Relaxed surfaces of MnFe3V4 (Im-3m)

Miller indices refer to the conventional cell with roughly a = 5.7 Å. A slab's termination, or an adsorbate's site, needn't be the most stable one. Unless it was free, the lattice is the bulk crystal's, which may come from another functional.

A (110) slab (9 Fe, 3 Mn and 12 V atoms, net moment 5.8 μB), relaxed in r2SCAN with the first 8 atoms held:
24
Lattice="5.1326 0 0 -1.7109 4.839 0 0 0 25.0368" pbc="T T F"
Fe 0 0 11.471
V 2.566 0 11.471
V -0.855 2.42 11.471
Mn 1.711 2.42 11.471
V 0.855 1.21 13.566
Fe 3.422 1.21 13.566
Fe 0 3.629 13.566
V 2.566 3.629 13.566
Mn 0 0 7.315
V 2.566 0 7.303
V -0.855 2.42 7.303
Fe 1.711 2.42 7.395
V 0.855 1.21 9.387
Fe 3.424 1.208 9.367
Fe -0.002 3.631 9.367
V 2.566 3.629 9.387
Mn 0 0 15.666
V 2.566 0 15.661
V -0.855 2.42 15.661
Fe 1.711 2.42 15.668
Fe 3.419 1.212 17.648
Fe 0.003 3.627 17.648
V 0.855 1.209 17.74
V 2.566 3.63 17.74

A (211) slab (15 Fe, 5 Mn and 20 V atoms, net moment 9.8 μB), relaxed in r2SCAN with the first 16 atoms held:
40
Lattice="5.1326 0 0 0 8.3814 0 0 0 25.4478" pbc="T T F"
Fe 0 0 10.909
V 2.566 0 10.909
Mn 0 4.191 10.909
V 2.566 4.191 10.909
V 0.855 2.095 12.119
Fe 3.422 2.095 12.119
V 0.855 6.286 12.119
Fe 3.422 6.286 12.119
Mn 1.711 0 13.329
V 4.277 0 13.329
Fe 1.711 4.191 13.329
V 4.277 4.191 13.329
Fe 0 2.095 14.539
V 2.566 2.095 14.539
Fe 0 6.286 14.539
V 2.566 6.286 14.539
V 2.534 2.16 7.368
V 2.534 6.222 7.368
Fe 5.063 2.092 7.491
Fe 5.063 6.289 7.491
V 0.839 0 8.463
Mn 3.416 0 8.48
V 0.811 4.191 8.478
Fe 3.438 4.191 8.522
Fe 1.741 2.101 9.692
V 4.291 2.086 9.714
Fe 1.741 6.281 9.692
V 4.291 6.295 9.714
V 0.842 0 15.728
Fe 3.399 0 15.744
V 0.851 4.191 15.728
Mn 3.404 4.191 15.756
Fe 1.7 2.094 16.951
V 4.304 2.11 16.963
Fe 1.7 6.287 16.951
V 4.304 6.271 16.963
V 2.609 0 18.049
Fe 0.088 4.191 17.969
Mn 0.091 0 18.121
V 2.6 4.191 18.078

A (321) slab (21 Fe, 7 Mn and 28 V atoms, net moment 12.7 μB), relaxed in r2SCAN with the first 24 atoms held:
56
Lattice="5.1326 0 0 -1.7109 12.8028 0 0 0 24.8556" pbc="T T F"
V 0.855 3.201 10.448
Fe 3.422 3.201 10.448
Fe 0 9.602 10.448
V 2.566 9.602 10.448
Fe 1.711 0.914 11.24
V 4.277 0.914 11.24
V 0.855 7.316 11.24
Mn 3.422 7.316 11.24
Fe 1.711 5.03 12.032
V 4.277 5.03 12.032
V 0.855 11.431 12.032
Fe 3.422 11.431 12.032
Mn 0 2.743 12.824
V 2.566 2.743 12.824
V -0.855 9.145 12.824
Fe 1.711 9.145 12.824
V 0.855 0.457 13.616
Fe 3.422 0.457 13.616
Fe 0 6.859 13.616
V 2.566 6.859 13.616
V 0.855 4.572 14.408
Fe 3.422 4.572 14.408
Mn 0 10.974 14.408
V 2.566 10.974 14.408
V 0.826 5.999 7.371
V 2.523 12.348 7.374
Fe 3.35 5.891 7.482
Fe -0.084 12.297 7.479
V 4.233 3.625 8.101
Mn 1.659 3.661 8.085
V 0.819 10.026 8.095
Fe 3.381 10.09 8.195
V -0.887 7.792 8.848
Fe 0.021 1.358 8.874
V 2.539 1.361 8.87
Fe 1.743 7.769 8.882
Fe 0.002 5.49 9.633
Mn 1.706 11.891 9.645
V 2.565 5.483 9.667
V -0.86 11.877 9.67
Fe 1.716 2.287 15.202
V 4.28 2.291 15.179
V 0.86 8.698 15.189
Fe 3.43 8.689 15.221
Fe 5.11 0.005 15.982
V -0.829 6.394 16.006
Mn 1.707 6.408 15.99
V 0.878 12.787 15.979
Fe 0.039 4.072 16.672
Fe 1.763 10.5 16.669
V 2.603 4.132 16.766
V -0.808 10.568 16.768
Fe 0.081 8.283 17.371
V 0.881 1.806 17.474
Mn 3.509 1.822 17.512
V 2.61 8.278 17.5

A (111) slab (18 Fe, 6 Mn and 24 V atoms, net moment 11.1 μB), relaxed in r2SCAN with the first 16 atoms held:
48
Lattice="8.3814 0 0 4.1907 7.2585 0 0 0 23.9697" pbc="T T F"
V 2.095 1.21 10.702
V 6.286 1.21 10.702
V 4.191 4.839 10.702
V 8.381 4.839 10.702
Mn 4.191 2.42 11.557
Fe 8.381 2.42 11.557
Fe 6.286 6.049 11.557
Fe 10.477 6.049 11.557
V 0 0 12.413
V 4.191 0 12.413
V 2.095 3.629 12.413
V 6.286 3.629 12.413
Fe 2.095 1.21 13.268
Fe 6.286 1.21 13.268
Fe 4.191 4.839 13.268
Mn 8.381 4.839 13.268
V 0 0 7.368
V 4.191 0.157 7.357
V 2.231 3.551 7.357
V 6.15 3.551 7.357
Mn 8.381 4.839 8.195
Fe 2.093 1.208 8.274
Fe 6.288 1.208 8.274
Fe 4.191 4.842 8.274
V 4.191 2.42 9.033
V 8.381 2.429 8.966
V 6.294 6.044 8.966
V 10.469 6.044 8.966
Mn 0 0 9.812
Fe 4.191 0.003 9.806
Fe 2.098 3.628 9.806
Fe 6.283 3.628 9.806
V 4.191 2.42 14.112
V 8.381 2.428 14.122
V 6.294 6.044 14.122
V 10.469 6.044 14.122
Mn 0 0 15.051
Fe 4.191 0 15.093
Fe 2.096 3.629 15.093
Fe 6.286 3.629 15.093
V 2.079 1.2 15.774
V 6.302 1.2 15.774
V 8.381 4.839 15.789
V 4.191 4.858 15.774
Fe 8.381 2.419 16.489
Fe 6.285 6.049 16.489
Fe 10.478 6.049 16.489
Mn 4.191 2.42 16.65
